Relaxed surfaces of CuRb2AsSe4 (I-4)

Miller indices refer to the conventional cell with roughly a = 7.6 Å, c = 8.5 Å. A slab's termination, or an adsorbate's site, needn't be the most stable one. Unless it was free, the lattice is the bulk crystal's, which may come from another functional.

A (100) slab (3 As, 3 Cu, 6 Rb and 12 Se atoms), relaxed in r2SCAN with the first 10 atoms held:
24
Lattice="7.5561 0 0 0 8.37 0 0 0 27.0038" pbc="T T F"
Se 4.783 5.036 11.498
Se 6.551 0.851 11.728
Se 1.774 3.334 12.497
Rb 3.778 0 13.502
As 0 2.093 13.502
Cu 3.778 4.185 13.502
Rb 0 6.278 13.502
Se 5.782 3.334 14.507
Se 1.005 0.851 15.276
Se 2.773 5.036 15.506
Se 3.054 4.779 8.013
Se 5.583 7.4 8.629
Rb 7.518 4.39 9.422
As 3.786 6.165 9.659
Rb 3.845 1.99 9.809
Cu 7.359 7.797 10.057
Se 2.033 7.547 10.618
Se 5.523 7.547 16.386
Cu 0.197 7.797 16.946
Rb 3.711 1.99 17.194
As 3.77 6.165 17.345
Rb 0.038 4.39 17.582
Se 1.973 7.4 18.375
Se 4.503 4.779 18.991

A (101) slab (6 As, 6 Cu, 12 Rb and 24 Se atoms), relaxed in r2SCAN with the first 26 atoms held:
48
Lattice="6.7869 0 0 1.6256 12.5542 0 0 0 32.7261" pbc="T T F"
Cu 1.626 3.459 12.157
Cu 5.832 9.736 12.157
Se 3.825 4.397 12.333
Se 8.032 10.674 12.333
Rb 5.019 1.185 13.559
Rb 2.438 7.462 13.559
Se 1.657 2.227 14.214
Se 5.864 8.504 14.214
Rb 5.832 5.188 14.961
Rb 3.251 11.465 14.961
As 2.438 2.914 16.363
Se 2.101 5.276 16.449
As 6.645 9.191 16.363
Se 6.307 11.553 16.449
Se 4.751 2.574 16.848
Se 2.171 8.851 16.848
Cu 5.832 0.64 17.765
Cu 3.251 6.917 17.765
Se 1.245 1.578 17.941
Se 5.451 7.856 17.941
Rb 6.645 4.643 19.167
Rb 4.064 10.92 19.167
Se 3.283 5.686 19.823
Se 7.489 11.963 19.823
Rb 3.251 2.369 20.57
Rb 7.457 8.646 20.57
Rb 1.32 4.024 8.521
Se 4.741 4.868 8.585
Se 2.161 11.59 8.551
Rb 4.429 1.135 9.078
Rb 1.25 8.479 9.591
As 5.075 5.68 10.758
Se 4.649 8.042 10.773
As 2.534 12.024 10.788
Se 0.405 1.81 10.944
Se 7.366 5.499 11.404
Se 4.783 11.739 11.462
As 6.598 0.057 21.992
As 4.047 6.321 22.005
Se 6.198 2.44 22.238
Se 3.579 8.654 22.291
Se 3.756 12.317 22.436
Se 6.345 6.144 22.504
Cu 0.814 4.211 22.712
Cu 5.061 10.366 22.733
Se 2.943 4.754 23.447
Se 7.099 11.165 23.521
Rb 3.945 1.639 24.653

A (301) slab (5 As, 5 Cu, 10 Rb and 20 Se atoms), relaxed in r2SCAN with the first 14 atoms held:
40
Lattice="7.5561 0 0 3.778 13.1111 0 0 0 27.4928" pbc="T T F"
Rb 7.556 4.923 12.172
Se 5.782 1.815 12.287
Se 4.783 12.326 12.307
Rb 3.778 6.926 12.775
Se 9.33 10.409 12.774
As 7.556 8.93 13.378
Se 2.773 3.156 13.734
Cu 3.778 10.934 13.981
Rb 7.556 12.938 14.584
Se 8.561 7.23 14.719
Se 5.782 9.83 14.699
Rb 7.556 1.83 15.187
Se 5.552 5.313 15.186
As 3.778 3.834 15.79
Rb 7.392 3.956 7.931
Se 5.473 7.22 7.898
As 3.648 5.732 8.48
Se 6.861 0.167 8.897
Cu 7.286 7.251 9.356
Se 9.55 6.94 9.829
Rb 3.791 9.895 9.77
Se 4.833 4.485 10.131
Se 1.777 2.454 10.334
Rb 7.604 12.61 10.346
As 7.571 0.917 10.96
Se 6.497 8.303 11.325
Cu 3.743 2.982 11.57
Se 10.275 11.249 16.103
Cu 7.428 5.928 16.409
Rb 3.826 7.805 16.915
Se 4.864 2.134 17.063
Se 1.686 0.379 17.742
Se 1.698 5.113 17.709
Rb 7.746 9.746 18.105
Cu 3.943 0.333 18.246
As 3.756 11.818 18.189
Se 7.324 6.193 18.746
Se 4.547 10.038 19.353
Rb 7.29 2.777 19.453
Se 9.475 12.615 19.523

A (130) slab (10 As, 10 Cu, 20 Rb and 40 Se atoms), relaxed in r2SCAN with the first 24 atoms held:
80
Lattice="8.37 0 0 0 23.8944 0 0 0 27.8472" pbc="T T F"
Se 7.519 4.609 11.854
Se 3.334 16.556 11.854
As 2.093 10.752 12.729
Rb 6.278 10.752 12.729
Rb 2.093 22.7 12.729
As 6.278 22.7 12.729
Se 3.334 4.949 13.604
Se 7.519 16.896 13.604
Se 0.851 2.07 13.753
Se 5.036 14.017 13.753
Rb 0 7.168 13.924
Cu 4.185 7.168 13.924
Cu 0 19.116 13.924
Rb 4.185 19.116 13.924
Se 5.036 0.32 14.094
Se 0.851 12.267 14.094
Se 3.334 9.388 14.243
Se 7.519 21.335 14.243
As 2.093 3.584 15.118
Rb 6.278 3.584 15.118
Rb 2.093 15.531 15.118
As 6.278 15.531 15.118
Se 7.519 9.728 15.993
Se 3.334 21.675 15.993
Rb 6.006 1.629 8.249
As 1.235 0.543 8.345
Se 7.35 7.241 8.708
Se 5.407 12.7 8.794
Se 3.298 19.284 8.783
Rb 4.31 9.436 8.895
Rb 0.065 21.037 8.929
Se 0.622 16.828 8.96
Se 4.739 4.633 9.097
Se 0.757 2.577 9.302
Se 3.191 23.652 9.407
Se 7.376 11.591 9.573
Cu 7.689 9.312 9.691
Cu 3.597 21.396 9.664
As 6.192 5.943 10.326
As 2.038 17.958 10.339
Rb 1.966 6.028 10.455
Rb 6.171 17.808 10.495
Se 3.829 12.333 10.606
Se 7.588 0.096 11.117
Rb 0.534 14.172 11.13
Se 5.215 21.091 11.319
Se 0.917 9.116 11.416
Rb 3.857 2.394 11.591
Cu 8.253 2.37 11.57
Se 5.083 7.523 11.717
Cu 4.033 14.363 11.667
Se 0.943 19.527 11.772
Se 5.083 6.813 16.13
Se 0.943 18.704 16.076
Cu 4.033 23.868 16.18
Rb 3.857 11.943 16.256
Cu 8.253 11.967 16.277
Se 0.917 5.22 16.431
Se 5.215 17.14 16.528
Rb 0.534 0.164 16.717
Se 7.588 14.241 16.73
Se 3.829 2.004 17.242
Rb 1.966 8.309 17.392
Rb 6.171 20.423 17.352
As 6.192 8.393 17.521
As 2.038 20.273 17.508
Cu 7.689 5.025 18.156
Cu 3.597 16.835 18.183
Se 7.376 2.745 18.274
Se 3.191 14.579 18.44
Se 0.757 11.759 18.545
Se 4.739 9.704 18.75
Rb 0.065 17.194 18.918
Se 0.622 21.403 18.887
Rb 4.31 4.901 18.952
Se 5.407 1.636 19.053
Se 7.35 7.095 19.139
Se 3.298 18.947 19.064
As 1.235 13.794 19.502
Rb 6.006 12.708 19.598
